Relaxed structures from a DFT study of La on Hf's site next to interstitial H in HfZrO4 (Pc); polar orthorhombic phase, Hf and Zr in alternate (001) planes

They can include metastable forms, forms that only their symmetry keeps from distorting, and reference structures, such as a clean host or a free molecule. Many lattices were held, and may come from another functional. Learned potentials proposed many of the starting structures, and made any amorphous part.

A supercell with the defect (1 H, 15 Hf, 1 La, 64 O and 16 Zr atoms), relaxed in r2SCAN:
97
Lattice="10.5309 0 -0.0159 -0.0154 5.0511 10.1562 5.2654 -10.1022 -0.008" pbc="T T T"
Hf 10.684 -8.935 -0.014
Hf 13.351 -6.232 -0.009
Hf 5.432 -3.885 0
Hf 2.807 -1.18 0.008
O 11.941 -5.234 1.217
O 9.283 -4.826 1.209
O 6.65 -0.218 1.194
O 9.307 0.18 1.228
O 6.662 -5.264 1.263
O 4.043 -4.876 1.272
O 1.399 -0.207 1.261
O 4.04 0.198 1.253
O 5.926 -7.959 1.815
O 8.575 -7.21 1.78
O 13.851 -7.219 1.811
O 11.194 -2.897 1.802
O 3.303 -2.175 1.808
O 11.211 -7.96 1.864
O 5.904 -2.911 1.86
O 8.566 -2.114 1.851
Zr 7.743 1.107 2.396
Zr 5.115 -6.24 2.536
Zr 10.346 -6.178 2.461
Zr 12.999 -3.875 2.49
Zr 7.717 -3.845 2.495
Zr 10.373 -1.188 2.544
Zr 2.448 1.177 2.513
Zr 5.093 -1.186 2.551
O 6.604 -0.265 3.721
O 3.706 0.045 3.739
O 11.809 -5.266 3.781
O 6.522 -5.233 3.801
O 3.909 -4.787 3.804
O 9.143 -4.701 3.762
O 1.184 -0.178 3.821
O 9.125 0.284 3.807
O 9.782 -6.966 4.242
O 12.426 -2.895 4.335
O 7.229 -7.917 4.36
O 12.669 -7.889 4.361
O 15.137 -7.163 4.407
O 7.193 -2.877 4.401
O 4.561 -2.16 4.423
O 9.834 -2.123 4.403
H 8.112 1.645 4.717
Hf 8.065 -6.15 5.024
Hf 10.685 -3.88 5.046
Hf 13.406 -6.05 5.079
Hf 5.47 -3.851 5.07
Hf 2.751 -1.228 5.098
Hf 8.061 -1.157 5.061
La 5.271 1.244 5.112
Hf 10.741 1.192 5.064
O 6.673 -5.25 6.342
O 11.929 -5.238 6.312
O 9.283 -4.851 6.312
O 14.586 -4.837 6.324
O 11.895 -0.208 6.317
O 9.301 0.229 6.31
O 6.728 -0.245 6.412
O 3.9 0.042 6.458
O 3.391 2.805 6.782
O 5.94 -2.912 6.918
O 11.195 -2.904 6.89
O 3.297 -2.245 6.913
O 8.582 -2.165 6.902
O 0.709 2.155 6.918
O 8.59 2.9 6.87
O 6.013 2.191 7.192
Zr 10.339 -6.215 7.633
Zr 15.635 -6.244 7.586
Zr 7.727 -3.864 7.605
Zr 12.977 -3.883 7.634
Zr 5.098 -1.214 7.647
Zr 10.348 -1.184 7.578
Zr 2.461 1.153 7.622
Zr 7.748 1.179 7.658
O 6.491 -5.26 8.89
O 11.745 -5.261 8.881
O 9.109 -4.861 8.883
O 14.392 -4.877 8.871
O 6.483 -0.211 8.923
O 11.762 -0.216 8.867
O 3.862 0.195 8.938
O 9.141 0.171 8.877
O 7.16 -2.879 9.449
O 9.802 -2.186 9.446
O 9.801 2.85 9.421
O 12.435 -2.896 9.488
O 4.528 -2.206 9.457
O 1.907 2.179 9.451
O 4.527 2.879 9.477
O 7.221 2.115 9.59
Hf 5.434 -3.9 10.134
Hf 8.048 -1.173 10.135
Hf 10.7 1.163 10.112
Hf 8.065 3.854 10.135

A supercell with the defect (1 H, 15 Hf, 1 La, 64 O and 16 Zr atoms), relaxed in HSE06:
97
Lattice="10.5309 0 -0.0159 -0.0154 5.0511 10.1562 5.2654 -10.1022 -0.008" pbc="T T T"
Hf 10.681 -8.928 -0.005
Hf 8.061 -6.227 -0.012
Hf 13.349 -6.236 0.003
Hf 5.43 -3.882 0.012
Hf 2.805 -1.186 0.017
Hf 8.078 -1.202 -0.013
O 11.951 -5.222 1.225
O 9.293 -4.837 1.219
O 6.665 -0.203 1.197
O 9.316 0.173 1.24
O 6.675 -5.25 1.273
O 4.053 -4.888 1.283
O 1.411 -0.194 1.267
O 4.053 0.184 1.263
O 5.943 -7.942 1.801
O 11.227 -7.942 1.848
O 8.588 -7.228 1.761
O 13.866 -7.236 1.798
O 5.919 -2.895 1.848
O 11.205 -2.881 1.791
O 3.314 -2.192 1.798
O 8.577 -2.13 1.837
Zr 7.742 1.108 2.404
Zr 5.115 -6.243 2.546
Zr 10.342 -6.179 2.471
Zr 12.994 -3.873 2.501
Zr 7.717 -3.842 2.509
Zr 2.447 1.177 2.524
Zr 5.09 -1.191 2.562
Zr 10.37 -1.191 2.554
O 6.588 -0.255 3.722
O 3.699 0.04 3.748
O 11.794 -5.256 3.788
O 6.513 -5.226 3.808
O 3.896 -4.798 3.811
O 9.133 -4.713 3.771
O 1.169 -0.165 3.82
O 9.108 0.273 3.813
O 9.762 -6.99 4.22
O 7.216 -7.908 4.345
O 12.415 -2.882 4.319
O 12.661 -7.884 4.352
O 15.13 -7.175 4.389
O 7.183 -2.867 4.385
O 4.552 -2.173 4.406
O 9.823 -2.132 4.385
H 8.102 1.653 4.708
Hf 8.067 -6.158 5.034
Hf 13.408 -6.054 5.093
Hf 10.684 -3.874 5.055
Hf 5.471 -3.848 5.078
Hf 2.752 -1.234 5.108
Hf 8.057 -1.159 5.07
La 5.27 1.241 5.124
Hf 10.739 1.196 5.073
O 11.947 -5.216 6.319
O 9.3 -4.868 6.321
O 14.602 -4.854 6.33
O 11.906 -0.197 6.322
O 9.312 0.215 6.319
O 6.688 -5.238 6.351
O 6.738 -0.232 6.42
O 3.91 0.032 6.471
O 3.404 2.787 6.772
O 5.951 -2.895 6.904
O 11.207 -2.883 6.874
O 3.311 -2.263 6.896
O 8.592 -2.182 6.886
O 0.724 2.17 6.906
O 8.608 2.883 6.858
O 6.035 2.218 7.164
Zr 10.338 -6.22 7.644
Zr 15.634 -6.249 7.597
Zr 7.724 -3.86 7.614
Zr 12.975 -3.875 7.643
Zr 10.344 -1.185 7.587
Zr 2.46 1.151 7.629
Zr 5.097 -1.218 7.658
Zr 7.744 1.182 7.664
O 6.474 -5.246 8.894
O 11.726 -5.244 8.881
O 9.091 -4.872 8.889
O 14.375 -4.888 8.874
O 6.468 -0.198 8.927
O 11.747 -0.201 8.868
O 3.848 0.185 8.947
O 9.125 0.162 8.882
O 7.146 -2.864 9.43
O 4.516 -2.217 9.441
O 9.79 -2.197 9.426
O 1.897 2.19 9.436
O 9.792 2.84 9.409
O 12.423 -2.88 9.468
O 4.517 2.867 9.46
O 7.208 2.129 9.569
Hf 5.432 -3.895 10.144
Hf 10.699 1.168 10.121

A supercell with the defect (1 H, 15 Hf, 1 La, 64 O and 16 Zr atoms), relaxed in PBEsol:
97
Lattice="10.5309 0 -0.0159 -0.0154 5.0511 10.1562 5.2654 -10.1022 -0.008" pbc="T T T"
Hf 10.683 -8.935 -0.017
Hf 13.35 -6.233 -0.007
Hf 5.431 -3.885 0.002
Hf 2.807 -1.18 0.008
O 11.941 -5.231 1.227
O 9.282 -4.825 1.218
O 6.646 -0.22 1.2
O 9.307 0.179 1.239
O 6.662 -5.263 1.272
O 4.043 -4.878 1.281
O 1.399 -0.205 1.27
O 4.039 0.198 1.262
O 5.931 -7.955 1.811
O 11.217 -7.951 1.85
O 8.579 -7.215 1.776
O 13.857 -7.225 1.808
O 11.198 -2.89 1.799
O 3.308 -2.18 1.805
O 8.57 -2.119 1.848
O 5.909 -2.905 1.856
Zr 7.734 1.107 2.392
Zr 5.111 -6.241 2.537
Zr 10.341 -6.179 2.461
Zr 12.996 -3.876 2.492
Zr 7.712 -3.847 2.497
Zr 10.371 -1.188 2.543
Zr 2.445 1.177 2.517
Zr 5.088 -1.183 2.553
O 6.596 -0.26 3.726
O 3.708 0.05 3.747
O 11.801 -5.265 3.787
O 6.518 -5.233 3.805
O 3.904 -4.788 3.809
O 9.138 -4.706 3.769
O 1.181 -0.178 3.826
O 9.115 0.293 3.819
O 9.78 -6.98 4.234
O 12.425 -2.895 4.328
O 7.224 -7.915 4.354
O 12.666 -7.894 4.353
O 15.134 -7.162 4.401
O 7.191 -2.877 4.393
O 4.559 -2.16 4.416
O 9.831 -2.121 4.394
H 8.139 1.627 4.675
Hf 8.069 -6.151 5.024
Hf 10.686 -3.878 5.045
Hf 13.403 -6.055 5.08
Hf 5.47 -3.852 5.069
Hf 2.753 -1.228 5.1
Hf 8.059 -1.155 5.062
La 5.277 1.241 5.12
Hf 10.742 1.195 5.068
O 11.928 -5.234 6.321
O 9.285 -4.853 6.32
O 14.586 -4.84 6.332
O 11.899 -0.203 6.327
O 9.304 0.225 6.322
O 6.674 -5.249 6.35
O 6.727 -0.241 6.42
O 3.904 0.043 6.467
O 3.397 2.799 6.776
O 5.944 -2.906 6.913
O 11.201 -2.896 6.884
O 3.304 -2.251 6.908
O 8.585 -2.17 6.897
O 0.716 2.161 6.917
O 8.598 2.894 6.866
O 6.022 2.201 7.178
Zr 10.335 -6.213 7.632
Zr 15.631 -6.242 7.587
Zr 7.723 -3.865 7.604
Zr 12.974 -3.884 7.633
Zr 10.344 -1.182 7.579
Zr 2.461 1.154 7.622
Zr 5.094 -1.215 7.651
Zr 7.746 1.179 7.657
O 6.489 -5.26 8.894
O 11.741 -5.261 8.884
O 9.106 -4.861 8.887
O 14.389 -4.876 8.876
O 6.479 -0.209 8.927
O 11.759 -0.216 8.872
O 3.858 0.195 8.945
O 9.137 0.172 8.883
O 7.158 -2.879 9.441
O 9.799 -2.185 9.436
O 1.907 2.177 9.446
O 9.801 2.852 9.416
O 12.433 -2.897 9.478
O 4.526 -2.205 9.453
O 4.525 2.878 9.466
O 7.219 2.114 9.581
Hf 5.434 -3.9 10.135
Hf 8.048 -1.172 10.135
Hf 10.701 1.163 10.113
Hf 8.066 3.853 10.136

A supercell with the defect (1 H, 15 Hf, 1 La, 64 O and 16 Zr atoms), relaxed in RPBE:
97
Lattice="10.5309 0 -0.0159 -0.0154 5.0511 10.1562 5.2654 -10.1022 -0.008" pbc="T T T"
Hf 2.808 -1.179 -0.002
O 11.927 -5.247 1.214
O 9.27 -4.816 1.206
O 6.632 -0.233 1.194
O 4.024 0.213 1.248
O 9.294 0.191 1.222
O 6.647 -5.279 1.256
O 4.029 -4.864 1.262
O 1.384 -0.222 1.257
O 5.914 -7.973 1.837
O 8.564 -7.196 1.812
O 13.837 -7.206 1.832
O 11.183 -2.907 1.822
O 3.293 -2.162 1.827
O 11.197 -7.97 1.886
O 5.892 -2.923 1.876
O 8.554 -2.104 1.87
Zr 7.734 1.109 2.389
Zr 5.108 -6.238 2.522
Zr 10.344 -6.176 2.459
Zr 7.712 -3.851 2.48
Zr 12.996 -3.878 2.477
Zr 5.092 -1.181 2.54
Zr 10.368 -1.185 2.533
Zr 2.445 1.171 2.501
O 9.15 -4.689 3.747
O 6.607 -0.27 3.716
O 3.72 0.06 3.729
O 11.821 -5.276 3.767
O 6.529 -5.247 3.786
O 3.919 -4.773 3.79
O 1.197 -0.194 3.812
O 9.134 0.295 3.795
O 9.827 -6.936 4.282
O 12.677 -7.91 4.377
O 15.152 -7.144 4.42
O 7.212 -2.897 4.412
O 12.449 -2.92 4.353
O 4.581 -2.137 4.44
O 9.854 -2.105 4.42
O 1.991 2.163 4.385
H 8.131 1.62 4.72
Hf 8.066 -6.15 5.016
Hf 10.686 -3.883 5.037
Hf 13.403 -6.049 5.064
Hf 5.471 -3.853 5.058
Hf 2.753 -1.225 5.087
Hf 8.06 -1.157 5.053
La 5.275 1.241 5.096
Hf 10.744 1.192 5.054
O 6.656 -5.264 6.335
O 11.909 -5.257 6.309
O 9.266 -4.834 6.309
O 14.567 -4.819 6.319
O 11.882 -0.219 6.314
O 9.285 0.244 6.304
O 6.708 -0.252 6.401
O 3.894 0.06 6.443
O 3.373 2.824 6.81
O 5.929 -2.924 6.937
O 11.184 -2.919 6.913
O 3.285 -2.227 6.94
O 8.569 -2.151 6.926
O 0.695 2.144 6.936
O 8.573 2.912 6.891
O 5.988 2.167 7.206
Zr 10.338 -6.214 7.618
Zr 15.627 -6.241 7.574
Zr 7.723 -3.87 7.593
Zr 12.973 -3.888 7.621
Zr 5.095 -1.207 7.631
Zr 10.345 -1.181 7.568
Zr 2.458 1.153 7.612
Zr 7.742 1.173 7.646
O 6.503 -5.277 8.876
O 11.759 -5.28 8.872
O 14.404 -4.861 8.859
O 9.122 -4.848 8.871
O 6.495 -0.228 8.91
O 11.772 -0.233 8.858
O 3.872 0.208 8.921
O 9.151 0.185 8.866
O 9.822 2.872 9.436
O 7.186 -2.906 9.47
O 12.457 -2.922 9.505
O 4.551 -2.183 9.473
O 9.824 -2.164 9.464
O 1.928 2.155 9.466
O 4.547 2.901 9.493
O 7.243 2.092 9.602
Hf 5.434 -3.902 10.123
Hf 10.67 -3.887 10.13
Hf 8.051 -1.174 10.128
Hf 13.335 -1.181 10.134
Hf 5.418 1.166 10.142
Hf 10.7 1.16 10.103
Hf 8.066 3.856 10.125
